Relaxed crystal structures

C3O2S2F4 (P21/c), relaxed in r2SCAN+rVV10:
{"group": "P2_1/c", "cell": {"a": 5.038, "b": 22.423, "c": 6.243, "beta": 114.65}, "sites": [["C", "4e", -0.0009, 0.1205, 0.3357], ["C", "4e", 0.0119, 0.5586, 0.2778], ["C", "4e", 0.321, 0.1763, 0.9004], ["O", "4e", 0.1325, 0.1611, 0.3036], ["O", "4e", 0.4553, 0.1323, 0.9095], ["S", "4e", 0.0379, 0.6968, 0.7946], ["S", "4e", 0.1746, 0.618, 0.9675], ["F", "4e", 0.0065, 0.5641, 0.4877], ["F", "4e", 0.2265, 0.0281, 0.3631], ["F", "4e", 0.2474, 0.5275, 0.2992], ["F", "4e", 0.4365, 0.2225, 0.0476]]}

S2O5F2 (P-421c), relaxed in r2SCAN+rVV10:
{"group": "P-42_1c", "cell": {"a": 7.412, "c": 9.089}, "sites": [["S", "8e", 0.0789, 0.3247, 0.1373], ["O", "4d", 0, 0.5, 0.2226], ["O", "8e", 0.0268, 0.7105, 0.0115], ["O", "8e", 0.1155, 0.2004, 0.2505], ["F", "8e", 0.0943, 0.2407, 0.585]]}

C4O2S4 (P21/c), relaxed in r2SCAN+rVV10:
{"group": "P2_1/c", "cell": {"a": 3.848, "b": 10.699, "c": 8.156, "beta": 101.95}, "sites": [["C", "4e", 0.0235, 0.0579, 0.0345], ["C", "4e", 0.4159, 0.5885, 0.7501], ["O", "4e", 0.3702, 0.1297, 0.6331], ["S", "4e", 0.1933, 0.6818, 0.5788], ["S", "4e", 0.2868, 0.072, 0.2328]]}

C2SO4F4 (P21/c), relaxed in r2SCAN+rVV10:
{"group": "P2_1/c", "cell": {"a": 10.799, "b": 6.29, "c": 8.609, "beta": 106.28}, "sites": [["C", "4e", 0.0643, 0.2198, 0.1593], ["C", "4e", 0.3392, 0.6305, 0.2559], ["S", "4e", 0.2767, 0.1153, 0.8278], ["O", "4e", 0.0662, 0.0863, 0.2568], ["O", "4e", 0.1519, 0.125, 0.6656], ["O", "4e", 0.2339, 0.0622, 0.9648], ["O", "4e", 0.3613, 0.2129, 0.326], ["F", "4e", 0.0258, 0.758, 0.9781], ["F", "4e", 0.2557, 0.7144, 0.748], ["F", "4e", 0.3582, 0.5972, 0.1128], ["F", "4e", 0.4501, 0.676, 0.3644]]}

C2SO4F4 (P21/c), relaxed in r2SCAN+rVV10:
{"group": "P2_1/c", "cell": {"a": 12.899, "b": 4.78, "c": 9.07, "beta": 93.57}, "sites": [["C", "4e", 0.2013, 0.3995, -0.0152], ["C", "4e", 0.1244, -0.0555, 0.3757], ["S", "4e", 0.3683, 0.4833, 0.1553], ["O", "4e", 0.1908, 0.1662, 0.0241], ["O", "4e", 0.3248, 0.322, 0.266], ["O", "4e", 0.4291, -0.2757, 0.1839], ["O", "4e", 0.2804, 0.5803, 0.0305], ["F", "4e", 0.4283, 0.2845, 0.0571], ["F", "4e", 0.0685, 0.1318, 0.2973], ["F", "4e", 0.1729, 0.7789, 0.284], ["F", "4e", 0.0608, 0.7115, 0.9523]]}

SO2F2 (P41212), relaxed in r2SCAN+rVV10:
{"group": "P4_12_12", "cell": {"a": 4.762, "c": 12.375}, "sites": [["S", "4a", 0.0937, 0.0937, 0], ["O", "8b", 0.3763, 1.0072, 0.0068], ["F", "8b", 0.9312, 0.9525, 0.0927]]}
